Relaxed structures from a DFT study of an O vacancy in amorphous In-Ga-Zn oxide (In:Ga:Zn = 2:1:3)

They can include metastable forms and reference structures, such as a clean host or a free molecule. Learned potentials proposed many of the starting structures, and made any amorphous part.

A periodic cell (Ga12In24O89Zn36, charge +2), relaxed in r2SCAN:
161
Lattice="12.6884 0 0 0 12.6884 0 0 0 12.6884" pbc="T T T"
O 4.421 5.759 0.038
O 1.548 1.651 0.522
In 5.812 1.615 0.618
Ga 1.236 3.521 0.62
O 12.386 11.892 0.581
O 7.195 12.435 0.577
O 4.434 12.485 0.622
O 12.092 3.75 0.674
Zn 8.346 10.403 0.706
Zn 8.293 3.886 0.878
Zn 10.997 5.358 0.937
O 5.532 9.197 0.94
O 8.75 8.455 1.084
In 8.808 0.856 1.524
Zn 3.735 8.853 1.525
O 1.956 9.871 1.487
Ga 3.51 5.583 1.638
O 6.824 6.314 1.627
Zn 3.208 0.929 1.662
O 4.29 2.48 1.703
In 0.693 8.106 1.671
O 10.902 1.364 1.752
O 7.282 2.362 1.897
O 2.168 4.367 1.945
In 5.641 11.213 1.892
Ga 11.289 11.201 1.88
O 9.522 11.502 1.862
O 11.766 6.745 2.029
Zn 6.996 8.343 2.026
In 0.322 0.761 2.09
O 9.626 4.33 2.148
O 2.745 7.227 2.055
Zn 10.239 8.082 2.176
O 11.631 9.481 2.355
O 7.343 10.25 2.711
O 2.141 0.062 2.991
In 11.021 3.06 3.025
Zn 2.556 10.838 3.045
O 4.275 10.014 3.118
O 4.551 5.202 3.153
O 0.29 2.467 3.337
Ga 6.219 5.925 3.327
Zn 4.246 3.261 3.43
Zn 6.603 1.524 3.537
O 12.083 11.959 3.458
O 5.469 12.627 3.469
O 8.345 0.676 3.717
Zn 1.442 3.972 3.707
Zn 9.179 5.37 3.701
O 0.721 8.18 3.846
O 9.739 7.277 3.93
O 6.496 7.707 3.967
In 8.568 11.314 4.01
Zn 2.368 7.081 4.104
In 11.909 6.685 4.298
In 12.621 10.053 4.32
O 10.974 4.767 4.38
O 7.435 5.147 4.468
Zn 5.033 8.898 4.502
O 1.158 5.638 4.557
O 5.585 2.623 4.734
O 2.692 2.909 4.884
Zn 11.534 0.505 4.958
O 10.564 2.241 5.043
O 1.855 10.685 4.963
Zn 2.108 12.67 4.971
O 3.798 7.553 5.241
In 8.216 7.928 5.194
In 5.275 11.984 5.401
O 9.968 12.168 5.507
Zn 8.906 1.195 5.584
O 8.306 9.939 5.622
Zn 6.875 3.791 5.686
O 11.355 9.476 5.821
O 0.553 0.74 5.933
Ga 11.07 3.804 5.96
O 4.853 10.094 6.042
Ga 1.301 2.433 6.099
O 3.615 0.342 6.157
In 4.253 2.469 6.36
O 11.863 6.654 6.406
O 0.12 3.721 6.54
Zn 0.838 5.649 6.516
In 2.851 9.671 6.584
O 6.944 12.291 6.59
O 7.907 2.449 6.673
Zn 10.023 10.59 6.668
O 5.183 4.395 6.815
In 4.326 6.478 6.899
O 1.348 8.207 6.967
O 8.401 7.166 7.058
O 10.14 4.546 7.325
Ga 12.395 8.981 7.291
Zn 7.415 10.579 7.406
O 2.454 2.39 7.577
O 2.424 5.732 7.641
Zn 12.528 12.573 7.664
In 10.299 6.639 7.805
O 0.265 10.711 7.788
Zn 6.887 1.085 7.859
O 3.766 8.253 8.041
O 11.038 1.025 8.145
Zn 8.773 3.525 8.102
O 5.043 1.624 8.186
In 3.188 0.406 8.393
O 3.044 10.949 8.398
O 9.198 10.886 8.383
O 5.635 6.332 8.552
Ga 2.143 7.492 8.592
O 11.325 8.303 8.594
O 6.666 9.3 8.63
Zn 2.367 3.994 8.652
Ga 5.634 4.513 8.655
In 7.349 7.376 8.927
Zn 9.636 0.04 9.044
O 1.154 0.169 9.116
O 7.194 3.812 9.172
In 4.718 9.828 9.203
In 11.73 2.519 9.369
O 7.964 0.948 9.46
O 0.573 3.893 9.461
Ga 1.241 10.845 9.474
O 4.151 4.034 9.701
O 9.131 6.613 9.665
O 1.401 8.886 9.659
O 9.899 3.414 9.908
Zn 4.851 2.199 10.112
O 2.207 6.455 10.234
Zn 9.293 10.174 10.236
O 5.412 11.597 10.189
O 3.35 1.091 10.481
Zn 10.205 5.202 10.595
In 12.085 8.462 10.581
Ga 0.73 5.307 10.672
O 11.893 6.24 10.709
O 12.438 10.662 10.705
In 7.97 2.75 10.827
O 4.207 8.954 11.032
O 9.542 12.048 10.961
In 7.245 12.231 11.043
Zn 3.525 5.191 11.143
In 1.424 0.809 11.188
O 12.057 1.356 11.162
O 6.212 1.583 11.309
Zn 2.477 8.286 11.283
O 10.225 8.938 11.341
O 2.159 11.467 11.277
O 6.858 7.178 11.417
Zn 4.031 12.003 11.45
Zn 11.371 12.077 11.45
O 7.617 10.124 11.567
Zn 5.994 8.985 11.76
O 1.835 4.432 11.859
In 8.911 7.481 11.88
O 6.939 4.156 12.223
O 0.796 8.381 12.28
O 9.561 5.578 12.39
O 9.126 2.236 12.521
Zn 1.017 10.485 12.508
Zn 11.049 2.276 12.586
Ga 6.289 5.818 12.594

A periodic cell (Ga12In24O89Zn36, charge +2), relaxed in HSE06:
161
Lattice="12.6884 0 0 0 12.6884 0 0 0 12.6884" pbc="T T T"
O 4.436 5.74 0.034
O 1.545 1.649 0.521
In 5.817 1.568 0.622
Ga 1.236 3.521 0.617
O 12.376 11.894 0.596
O 7.207 12.437 0.57
O 4.447 12.454 0.638
O 12.099 3.755 0.667
Zn 8.335 10.418 0.719
Zn 8.285 3.857 0.895
Zn 10.999 5.36 0.932
O 5.527 9.203 0.946
O 8.759 8.47 1.079
In 8.809 0.857 1.521
Zn 3.729 8.844 1.535
O 1.946 9.86 1.498
Zn 3.202 0.911 1.648
Ga 3.519 5.574 1.628
O 6.822 6.32 1.636
O 4.323 2.423 1.729
In 0.696 8.102 1.667
O 10.895 1.369 1.764
O 7.275 2.334 1.889
O 2.199 4.336 1.937
In 5.627 11.188 1.919
Ga 11.287 11.212 1.903
O 9.526 11.519 1.876
O 11.772 6.756 2.022
O 2.737 7.209 2.034
Zn 7 8.345 2.018
In 0.32 0.762 2.089
O 9.632 4.326 2.143
Zn 10.246 8.094 2.176
O 11.633 9.493 2.368
O 7.354 10.267 2.692
O 2.132 0.054 2.982
In 11.019 3.063 3.026
O 4.571 5.188 3.121
O 4.263 9.99 3.122
Zn 2.551 10.828 3.056
O 0.279 2.47 3.311
Ga 6.214 5.945 3.337
Zn 4.263 3.265 3.426
Zn 6.579 1.502 3.532
O 12.096 11.96 3.465
O 5.498 12.571 3.514
O 8.339 0.691 3.714
Zn 1.453 3.958 3.697
Zn 9.171 5.372 3.695
O 0.719 8.174 3.836
O 9.74 7.28 3.923
O 6.512 7.724 3.966
In 8.546 11.343 3.999
Zn 2.365 7.066 4.1
In 11.913 6.674 4.275
In 12.622 10.04 4.313
O 10.969 4.77 4.365
O 7.423 5.134 4.455
O 1.144 5.627 4.535
Zn 4.99 8.866 4.525
O 5.57 2.6 4.745
O 2.677 2.895 4.896
Zn 11.532 0.513 4.95
O 10.575 2.261 5.038
O 1.832 10.693 4.969
Zn 2.087 12.682 4.962
O 3.874 7.402 5.176
In 8.228 7.963 5.163
In 5.247 11.968 5.44
O 9.954 12.191 5.49
Zn 8.916 1.231 5.562
O 8.303 9.965 5.594
Zn 6.85 3.787 5.682
O 11.379 9.516 5.838
O 0.543 0.754 5.942
Ga 11.071 3.83 5.954
O 4.768 10.085 6.031
Ga 1.295 2.439 6.118
O 3.593 0.336 6.169
In 4.239 2.459 6.362
O 11.858 6.652 6.374
O 0.116 3.731 6.531
Zn 0.835 5.651 6.492
In 2.791 9.755 6.65
Zn 10.01 10.614 6.64
O 6.891 12.274 6.63
O 7.905 2.452 6.675
O 5.164 4.373 6.824
In 4.315 6.471 6.908
O 8.427 7.218 7.021
O 1.357 8.231 6.96
O 10.122 4.569 7.303
Ga 12.409 9.008 7.301
Zn 7.43 10.583 7.422
O 2.452 2.394 7.584
O 2.411 5.743 7.638
Zn 12.557 12.59 7.683
In 10.304 6.658 7.77
O 0.322 10.722 7.792
Zn 6.881 1.096 7.868
O 3.759 8.261 8.026
Zn 8.775 3.533 8.106
O 11.059 1.021 8.191
O 5.026 1.618 8.188
In 3.19 0.419 8.41
O 9.208 10.886 8.375
O 3.068 10.968 8.439
O 5.667 6.323 8.508
Ga 5.636 4.507 8.648
Ga 2.145 7.498 8.581
O 11.358 8.286 8.583
O 6.656 9.289 8.618
Zn 2.364 4.002 8.652
In 7.364 7.381 8.872
Zn 9.627 0.039 9.053
O 1.175 0.169 9.138
O 7.183 3.787 9.173
In 4.725 9.813 9.212
In 11.72 2.518 9.409
O 7.954 0.942 9.479
O 0.571 3.875 9.476
Ga 1.246 10.851 9.504
O 9.123 6.617 9.612
O 4.157 4.042 9.7
O 1.401 8.886 9.653
O 9.9 3.426 9.911
Zn 4.847 2.2 10.119
O 2.207 6.452 10.22
Zn 9.294 10.184 10.245
O 5.423 11.57 10.216
O 3.351 1.085 10.496
Zn 10.194 5.236 10.58
In 12.089 8.454 10.576
Ga 0.733 5.306 10.663
O 11.908 6.244 10.687
O 12.438 10.655 10.706
In 7.967 2.753 10.835
O 4.208 8.946 11.027
O 9.55 12.047 10.963
Zn 3.522 5.19 11.146
In 7.246 12.23 11.05
In 1.432 0.807 11.198
O 12.074 1.356 11.179
O 6.21 1.595 11.323
Zn 2.471 8.275 11.265
O 10.225 8.912 11.306
O 2.148 11.473 11.297
O 6.869 7.184 11.436
Zn 4.031 11.986 11.458
Zn 11.378 12.076 11.456
O 7.623 10.135 11.567
Zn 5.998 8.985 11.769
O 1.828 4.446 11.864
In 8.902 7.498 11.886
O 6.977 4.178 12.216
O 0.793 8.388 12.281
O 9.585 5.622 12.376
O 9.126 2.228 12.517
Zn 1.005 10.482 12.523
Zn 11.05 2.278 12.602
Ga 6.304 5.822 12.602

A periodic cell (Ga12In24O89Zn36, charge +2), relaxed in r2SCAN:
161
Lattice="12.6884 0 0 0 12.6884 0 0 0 12.6884" pbc="T T T"
O 4.415 5.518 0.068
Ga 6.204 6.036 0.071
Zn 8.844 10.333 0.177
O 1.476 1.674 0.392
In 6.036 2.402 0.523
O 12.373 11.869 0.525
Ga 1.272 3.511 0.596
O 7.007 0.284 0.677
O 12.128 3.756 0.681
O 4.17 11.973 0.651
Zn 8.332 4.233 0.919
Zn 11.081 5.382 0.938
O 5.523 7.889 0.964
O 8.808 8.48 1.016
Zn 3.807 8.633 1.509
O 2.019 9.769 1.512
In 8.788 0.998 1.552
In 5.912 11.313 1.638
O 10.925 1.348 1.737
Ga 3.497 5.533 1.658
O 7.22 5.912 1.658
In 0.688 8.103 1.673
O 4.416 2.416 1.759
O 9.459 11.508 1.805
Zn 3.745 0.668 1.914
Ga 11.255 11.294 1.889
In 0.478 0.773 2.034
O 2.244 4.226 1.985
O 11.772 6.79 2.023
Zn 7.1 8.435 2.021
O 7.434 2.68 2.06
O 2.642 7.114 2.066
O 9.779 4.409 2.158
Zn 10.258 8.13 2.199
O 11.634 9.554 2.344
O 4.479 9.914 2.805
O 7.188 10.209 2.896
Zn 2.812 10.845 2.917
O 2.243 0.043 2.964
In 11.088 3.073 2.987
O 4.638 5.211 3.117
Ga 6.35 5.855 3.283
O 5.32 12.668 3.323
Zn 6.505 1.567 3.385
O 0.32 2.427 3.364
O 12.169 12.018 3.398
Zn 4.201 3.304 3.454
O 8.21 0.639 3.691
Zn 1.409 3.99 3.721
Zn 9.236 5.355 3.731
O 0.731 8.181 3.849
O 9.77 7.293 3.942
O 6.57 7.646 3.887
In 8.595 11.285 3.922
Zn 2.379 7.098 4.133
In 0.051 10.107 4.246
In 11.914 6.745 4.342
Zn 5.132 8.925 4.338
O 11.062 4.798 4.401
O 7.51 5.157 4.554
O 1.163 5.649 4.591
O 5.575 2.607 4.733
O 2.006 10.649 4.85
Zn 11.563 0.565 4.859
O 2.7 2.957 4.897
Zn 2.153 12.635 4.932
O 10.536 2.266 4.993
O 3.836 7.624 5.232
In 8.21 7.916 5.187
In 5.339 12.041 5.303
O 9.995 12.197 5.37
Zn 8.861 1.197 5.489
O 8.36 9.936 5.608
Zn 6.884 3.75 5.671
O 11.426 9.468 5.698
O 0.583 0.735 5.866
Ga 11.07 3.793 5.947
O 4.93 10.118 5.87
O 3.653 0.34 6.121
Ga 1.309 2.429 6.081
In 4.26 2.463 6.364
Zn 0.833 5.637 6.537
O 11.911 6.763 6.484
In 2.96 9.657 6.519
Zn 10.098 10.601 6.498
O 0.108 3.697 6.586
O 6.947 12.296 6.6
O 7.915 2.403 6.69
O 5.179 4.395 6.816
In 4.338 6.492 6.883
O 1.403 8.241 6.959
O 8.379 7.245 7.09
Ga 12.397 8.936 7.208
O 10.118 4.614 7.255
Zn 7.436 10.554 7.357
O 2.449 2.372 7.569
Zn 12.512 12.574 7.554
O 2.428 5.753 7.651
O 0.259 10.713 7.652
In 10.272 6.692 7.806
Zn 6.864 1.066 7.912
O 11.048 1.084 8.02
Zn 8.77 3.575 8.04
O 3.808 8.279 8.067
O 5.03 1.616 8.193
O 9.315 11.011 8.222
O 3.066 10.934 8.341
In 3.172 0.364 8.358
O 5.635 6.332 8.549
Zn 2.372 3.991 8.62
Ga 2.158 7.545 8.582
O 11.227 8.449 8.562
Zn 9.518 0.185 8.689
Ga 5.63 4.51 8.655
O 6.702 9.366 8.692
O 1.092 0.18 9.045
In 7.324 7.405 8.968
O 7.212 3.822 9.14
In 4.731 9.877 9.25
In 11.752 2.509 9.321
Ga 1.064 10.864 9.403
O 7.995 0.887 9.54
O 0.618 3.856 9.529
O 1.303 8.927 9.639
O 4.127 4.036 9.685
O 9.129 6.587 9.659
O 9.917 3.411 9.82
Zn 9.979 10.296 9.867
Zn 4.757 2.17 10.106
O 2.212 6.531 10.236
O 5.375 11.664 10.202
O 11.999 10.743 10.349
O 3.287 1.007 10.46
Zn 10.241 5.171 10.531
O 11.898 6.268 10.594
In 12.034 8.458 10.579
Ga 0.749 5.346 10.654
In 7.997 2.797 10.801
In 1.338 0.796 11.138
O 11.933 1.315 11.112
Zn 3.523 5.215 11.118
O 4.121 9.07 11.113
O 1.923 11.403 11.169
In 7.115 12.296 11.246
O 6.176 1.71 11.267
Zn 2.385 8.379 11.268
O 10.086 8.968 11.282
O 6.868 7.211 11.358
O 9.297 11.663 11.392
Zn 3.913 11.925 11.46
Zn 11.219 12.131 11.504
In 8.914 7.387 11.841
O 1.817 4.592 11.932
Zn 5.831 8.886 11.972
O 6.872 4.229 12.237
O 9.64 5.528 12.349
O 0.69 8.51 12.268
O 9.128 2.324 12.5
O 6.887 10.418 12.474
Zn 11.049 2.31 12.594
Zn 1.112 10.536 12.672

A periodic cell (Ga12In24O89Zn36, charge +2), relaxed in HSE06:
161
Lattice="12.6884 0 0 0 12.6884 0 0 0 12.6884" pbc="T T T"
O 4.416 5.53 0.059
Ga 6.207 6.032 0.068
Zn 8.807 10.362 0.229
O 1.464 1.671 0.393
In 6.049 2.399 0.523
O 12.365 11.876 0.549
Ga 1.269 3.509 0.585
O 7.017 0.277 0.682
O 12.133 3.767 0.652
O 4.184 11.972 0.662
Zn 8.33 4.237 0.919
Zn 11.079 5.384 0.923
O 5.521 7.89 0.965
O 8.816 8.49 1.008
Zn 3.809 8.629 1.524
O 2.008 9.763 1.521
In 8.783 1.01 1.554
Ga 3.504 5.534 1.648
In 5.908 11.314 1.648
O 7.214 5.914 1.654
In 0.692 8.099 1.668
O 10.909 1.359 1.75
O 4.459 2.392 1.785
O 9.468 11.529 1.829
Zn 3.753 0.657 1.93
Ga 11.257 11.307 1.916
In 0.484 0.775 2.038
O 2.258 4.221 1.96
O 11.776 6.8 2.006
Zn 7.099 8.441 2.013
O 7.436 2.67 2.052
O 9.789 4.404 2.149
O 2.639 7.108 2.054
Zn 10.268 8.139 2.191
O 11.635 9.567 2.357
O 4.481 9.905 2.813
O 7.209 10.225 2.871
Zn 2.81 10.833 2.925
O 2.24 0.037 2.964
In 11.082 3.074 2.992
O 4.646 5.216 3.101
O 0.312 2.436 3.33
Ga 6.353 5.864 3.28
Zn 6.486 1.56 3.377
O 12.184 12.019 3.408
O 5.328 12.642 3.35
Zn 4.217 3.317 3.459
O 8.202 0.653 3.691
Zn 1.425 3.981 3.701
Zn 9.232 5.36 3.719
O 0.72 8.173 3.836
O 9.774 7.297 3.932
O 6.588 7.65 3.89
In 8.575 11.313 3.922
Zn 2.375 7.093 4.126
In 0.052 10.092 4.242
In 11.919 6.729 4.319
Zn 5.116 8.901 4.346
O 11.055 4.798 4.388
O 7.504 5.14 4.534
O 1.16 5.644 4.565
O 5.566 2.595 4.743
Zn 11.561 0.569 4.856
O 2.695 2.951 4.898
O 1.992 10.64 4.86
Zn 2.137 12.624 4.935
O 10.55 2.281 4.991
O 3.848 7.577 5.226
In 8.23 7.945 5.162
In 5.317 12.031 5.325
O 9.983 12.214 5.36
Zn 8.871 1.231 5.47
O 8.362 9.954 5.587
Zn 6.866 3.751 5.669
O 11.451 9.505 5.72
O 0.577 0.745 5.871
Ga 11.078 3.814 5.943
O 4.898 10.111 5.856
O 3.641 0.341 6.122
Ga 1.313 2.431 6.086
In 4.251 2.453 6.365
O 11.904 6.745 6.443
Zn 0.835 5.64 6.511
In 2.957 9.673 6.541
Zn 10.09 10.622 6.484
O 0.117 3.706 6.554
O 6.91 12.284 6.618
O 7.916 2.409 6.69
O 5.158 4.382 6.82
In 4.324 6.487 6.892
O 1.406 8.263 6.965
O 8.408 7.276 7.054
Ga 12.413 8.975 7.226
O 10.119 4.616 7.254
Zn 7.45 10.559 7.366
O 2.45 2.369 7.569
O 2.419 5.762 7.647
Zn 12.538 12.604 7.577
O 0.264 10.735 7.688
In 10.283 6.698 7.77
Zn 6.86 1.07 7.913
Zn 8.773 3.575 8.047
O 11.059 1.087 8.069
O 3.805 8.272 8.07
O 5.017 1.607 8.189
O 9.325 11.005 8.23
O 3.116 10.941 8.328
In 3.179 0.358 8.366
O 5.672 6.324 8.501
Zn 2.366 3.992 8.615
Ga 5.632 4.506 8.647
Ga 2.155 7.551 8.58
O 11.269 8.409 8.556
Zn 9.519 0.177 8.705
O 6.696 9.352 8.68
In 7.342 7.408 8.918
O 1.117 0.169 9.067
O 7.202 3.804 9.144
In 4.741 9.873 9.252
In 11.732 2.513 9.365
Ga 1.034 10.868 9.441
O 7.99 0.882 9.548
O 0.594 3.86 9.508
O 9.124 6.595 9.615
O 1.297 8.932 9.64
O 4.133 4.04 9.678
O 9.91 3.422 9.833
Zn 9.972 10.294 9.892
Zn 4.754 2.165 10.105
O 2.199 6.527 10.227
O 5.392 11.643 10.224
O 11.99 10.736 10.374
O 3.289 0.997 10.464
Zn 10.222 5.199 10.526
Ga 0.746 5.335 10.645
O 11.904 6.26 10.623
In 12.036 8.436 10.579
In 7.99 2.788 10.803
In 1.35 0.79 11.149
O 11.948 1.309 11.126
Zn 3.518 5.208 11.115
O 4.123 9.069 11.1
O 1.913 11.404 11.188
O 6.174 1.711 11.277
Zn 2.382 8.376 11.252
O 10.099 8.927 11.253
In 7.111 12.296 11.26
O 6.874 7.204 11.367
O 9.289 11.647 11.406
Zn 3.918 11.913 11.468
Zn 11.216 12.127 11.528
In 8.902 7.4 11.84
O 1.818 4.556 11.9
Zn 5.828 8.877 11.973
O 6.866 4.219 12.245
O 9.627 5.553 12.345
O 0.69 8.514 12.268
O 9.123 2.309 12.489
O 6.869 10.423 12.489
Zn 11.046 2.311 12.607
Zn 1.089 10.531 12.686

A periodic cell (Ga12In24O89Zn36, charge +2), relaxed in r2SCAN:
161
Lattice="12.6884 0 0 0 12.6884 0 0 0 12.6884" pbc="T T T"
O 4.394 5.709 0.062
O 1.482 1.69 0.47
In 5.691 2.126 0.492
Zn 8.51 10.398 0.484
O 7.395 12.112 0.51
Ga 1.211 3.524 0.627
O 12.405 11.889 0.591
O 4.608 12.627 0.637
O 12.052 3.739 0.709
Zn 8.343 3.844 0.831
Zn 10.967 5.359 0.926
O 5.588 9.217 0.919
O 8.745 8.517 1.089
In 8.78 0.764 1.495
Zn 3.774 8.886 1.506
O 1.968 9.874 1.478
O 6.83 6.342 1.64
O 10.886 1.292 1.75
Ga 3.473 5.601 1.661
In 0.705 8.107 1.672
O 7.266 2.261 1.828
O 4.208 2.563 1.807
In 5.757 11.238 1.822
O 2.089 4.438 1.95
Ga 11.319 11.239 1.921
O 11.75 6.756 1.999
O 9.53 11.404 1.952
In 0.452 0.75 2.062
O 9.615 4.301 2.145
O 2.77 7.268 2.06
Zn 7.026 8.412 2.075
Zn 3.681 0.758 2.166
Zn 10.253 8.121 2.175
O 11.664 9.495 2.363
In 11.032 3.02 2.978
O 7.175 10.233 3.013
O 2.191 0.034 3.067
O 4.303 10.052 3.072
Zn 2.553 10.79 3.068
O 4.537 5.261 3.18
O 0.298 2.429 3.341
Ga 6.236 5.928 3.333
O 5.289 0.03 3.382
Zn 6.574 1.531 3.488
Zn 4.218 3.36 3.537
O 12.165 11.97 3.469
O 8.282 0.636 3.708
Zn 1.413 3.958 3.711
Zn 9.195 5.354 3.693
O 0.73 8.162 3.842
O 9.75 7.265 3.909
O 6.518 7.675 4.004
In 8.607 11.282 4.043
Zn 2.393 7.092 4.113
O 11.002 4.746 4.341
In 11.924 6.667 4.279
In 12.632 10.035 4.326
O 7.445 5.096 4.44
Zn 5.1 8.947 4.444
O 1.187 5.638 4.558
O 5.593 2.608 4.741
Zn 11.567 0.523 4.929
O 2.703 2.938 4.912
O 10.561 2.236 5.018
O 1.871 10.632 4.986
Zn 2.089 12.604 5.044
In 8.249 7.925 5.195
O 3.804 7.627 5.262
In 5.276 11.995 5.325
Zn 8.908 1.185 5.547
O 10.005 12.171 5.491
Zn 6.891 3.769 5.688
O 8.391 9.909 5.671
O 11.387 9.458 5.838
Ga 11.081 3.797 5.933
O 0.56 0.738 5.965
O 4.898 10.114 6.002
Ga 1.32 2.426 6.12
O 3.632 0.33 6.162
In 4.271 2.447 6.382
O 11.867 6.622 6.389
O 0.126 3.712 6.528
Zn 0.855 5.643 6.512
O 6.966 12.281 6.501
In 2.922 9.596 6.553
O 7.923 2.43 6.677
Zn 10.071 10.598 6.67
O 5.205 4.376 6.826
In 4.348 6.473 6.885
O 8.423 7.13 7.047
O 1.36 8.19 6.981
O 10.146 4.531 7.306
Ga 12.419 8.981 7.316
Zn 7.411 10.566 7.353
O 2.475 2.376 7.596
O 2.452 5.715 7.629
Zn 12.534 12.571 7.688
Zn 6.917 1.037 7.816
In 10.32 6.62 7.799
O 0.238 10.709 7.834
Zn 8.77 3.531 8.09
O 3.786 8.227 8.053
O 11.031 1.008 8.16
O 5.078 1.574 8.177
In 3.204 0.372 8.405
O 3.048 10.919 8.386
O 9.21 10.861 8.367
O 5.672 6.326 8.529
Ga 2.156 7.476 8.595
O 11.357 8.265 8.613
O 6.628 9.298 8.559
Zn 2.382 3.991 8.658
Ga 5.659 4.515 8.668
In 7.366 7.404 8.891
O 1.173 0.156 9.134
Zn 9.663 12.676 9.063
O 7.203 3.779 9.209
In 4.706 9.815 9.236
O 7.96 0.859 9.447
In 11.731 2.509 9.368
O 0.567 3.893 9.442
Ga 1.265 10.833 9.486
O 4.177 4.025 9.71
O 9.131 6.629 9.666
O 1.42 8.872 9.67
O 9.892 3.404 9.894
Zn 4.895 2.171 10.066
O 2.189 6.426 10.22
Zn 9.336 10.096 10.17
O 5.374 11.572 10.233
O 3.365 1.115 10.474
Zn 10.168 5.193 10.602
In 12.107 8.438 10.606
Ga 0.709 5.29 10.671
O 12.475 10.638 10.736
In 8.015 2.629 10.784
O 11.864 6.209 10.766
O 4.228 8.849 11.026
O 9.554 11.967 10.981
In 7.232 12.134 11.027
O 12.038 1.328 11.141
Zn 3.505 5.176 11.147
In 1.439 0.82 11.207
O 6.234 1.531 11.308
Zn 2.483 8.256 11.295
O 2.201 11.481 11.296
O 6.85 7.079 11.441
O 10.248 8.916 11.38
O 7.649 9.958 11.383
Zn 4.052 12.109 11.534
Zn 11.391 12.054 11.453
Zn 6.009 8.901 11.748
O 1.814 4.425 11.857
In 8.883 7.479 11.883
O 0.816 8.351 12.285
O 6.775 4.028 12.355
O 9.476 5.537 12.397
O 9.135 2.204 12.503
Zn 1.039 10.491 12.509
Zn 11.078 2.211 12.611
Ga 6.261 5.785 12.65

A periodic cell (Ga12In24O89Zn36, charge +2), relaxed in HSE06:
161
Lattice="12.6884 0 0 0 12.6884 0 0 0 12.6884" pbc="T T T"
O 4.409 5.685 0.075
O 1.489 1.683 0.458
In 5.811 2.463 0.502
O 7.362 12.173 0.55
Ga 1.23 3.514 0.613
Zn 8.442 10.413 0.601
O 12.412 11.902 0.601
O 12.083 3.75 0.666
Zn 8.47 3.956 0.743
O 4.4 12.206 0.686
Zn 11.032 5.376 0.911
O 5.581 9.118 0.948
O 8.774 8.498 1.074
In 8.759 0.811 1.494
Zn 3.758 8.867 1.531
O 1.959 9.859 1.504
O 10.86 1.318 1.748
Ga 3.472 5.591 1.667
O 6.86 6.322 1.674
In 0.708 8.119 1.675
O 4.289 2.474 1.798
O 7.321 2.345 1.872
In 5.739 11.148 1.853
Ga 11.327 11.265 1.933
O 2.157 4.353 1.955
O 11.772 6.78 1.996
O 9.549 11.462 1.953
Zn 3.731 0.672 2.051
In 0.482 0.752 2.063
O 9.678 4.343 2.135
O 2.743 7.235 2.058
Zn 7.046 8.356 2.07
Zn 10.27 8.137 2.18
O 11.664 9.523 2.378
O 7.288 10.212 2.886
In 11.021 3.022 2.984
O 2.22 0.053 3.052
O 4.572 5.21 3.137
O 4.307 9.978 3.114
Zn 2.596 10.811 3.06
O 0.278 2.429 3.312
Zn 6.527 1.504 3.445
Ga 6.239 5.92 3.361
O 5.31 12.646 3.4
Zn 4.187 3.324 3.521
O 12.189 11.986 3.467
O 8.252 0.643 3.707
Zn 1.401 3.946 3.706
Zn 9.194 5.355 3.693
O 0.719 8.162 3.843
O 9.755 7.271 3.907
O 6.531 7.672 4.019
In 8.604 11.31 4.011
Zn 2.371 7.085 4.123
O 11.006 4.751 4.339
In 11.923 6.665 4.269
In 12.646 10.039 4.319
O 7.449 5.072 4.444
O 1.163 5.626 4.542
Zn 5.045 8.867 4.504
O 5.56 2.577 4.739
Zn 11.564 0.536 4.917
O 2.681 2.925 4.918
O 10.56 2.255 5.012
O 1.866 10.648 4.982
Zn 2.079 12.627 5.02
O 3.845 7.476 5.237
In 8.265 7.963 5.167
In 5.244 11.974 5.35
Zn 8.904 1.21 5.52
O 9.994 12.19 5.462
O 8.373 9.943 5.63
Zn 6.86 3.741 5.672
O 11.407 9.503 5.842
Ga 11.078 3.817 5.929
O 0.552 0.75 5.964
O 4.831 10.098 6.008
Ga 1.313 2.43 6.141
O 3.614 0.326 6.174
In 4.255 2.433 6.383
O 11.867 6.629 6.367
O 0.116 3.712 6.533
Zn 0.846 5.637 6.497
O 6.903 12.261 6.537
In 2.87 9.673 6.612
Zn 10.053 10.623 6.642
O 7.912 2.419 6.681
O 5.186 4.345 6.842
In 4.33 6.447 6.916
O 8.446 7.186 7.013
O 1.369 8.216 6.971
O 10.12 4.564 7.272
Ga 12.426 9.003 7.314
Zn 7.424 10.567 7.369
O 2.473 2.381 7.6
O 2.428 5.721 7.64
Zn 12.546 12.584 7.694
Zn 6.889 1.036 7.823
In 10.321 6.642 7.765
O 0.276 10.719 7.829
O 3.78 8.23 8.045
Zn 8.773 3.541 8.073
O 11.036 1.002 8.197
O 5.051 1.579 8.193
In 3.198 0.377 8.419
O 3.065 10.931 8.408
O 9.21 10.864 8.359
O 5.695 6.297 8.51
Ga 2.151 7.486 8.584
O 11.387 8.244 8.593
O 6.636 9.283 8.569
Zn 2.38 3.989 8.67
Ga 5.659 4.484 8.672
In 7.375 7.393 8.836
O 1.176 0.17 9.137
Zn 9.635 12.676 9.07
O 7.208 3.757 9.21
In 4.721 9.811 9.226
In 11.74 2.49 9.4
O 7.913 0.838 9.475
O 0.572 3.87 9.479
Ga 1.243 10.839 9.508
O 9.117 6.614 9.619
O 4.183 4.019 9.727
O 1.405 8.872 9.656
O 9.907 3.404 9.874
Zn 4.877 2.14 10.101
O 2.193 6.437 10.215
Zn 9.3 10.14 10.208
O 5.391 11.569 10.228
O 3.363 1.066 10.49
Zn 10.175 5.212 10.568
In 12.099 8.441 10.593
In 8.041 2.589 10.743
Ga 0.718 5.296 10.674
O 12.431 10.628 10.716
O 11.88 6.215 10.755
O 4.222 8.889 11.02
O 9.546 12.004 10.984
Zn 3.509 5.196 11.143
In 7.202 12.151 11.094
In 1.443 0.797 11.212
O 12.054 1.321 11.155
Zn 2.471 8.274 11.269
O 10.23 8.887 11.316
O 2.144 11.449 11.259
O 6.22 1.602 11.393
O 6.863 7.121 11.46
O 7.636 10.017 11.452
Zn 4.025 11.994 11.523
Zn 11.384 12.053 11.457
Zn 6.001 8.937 11.764
O 1.825 4.469 11.88
In 8.888 7.487 11.879
O 0.806 8.379 12.286
O 6.832 4.143 12.35
O 9.523 5.561 12.381
O 9.134 2.247 12.48
Zn 1.027 10.486 12.528
Zn 11.088 2.212 12.621
Ga 6.259 5.871 12.677
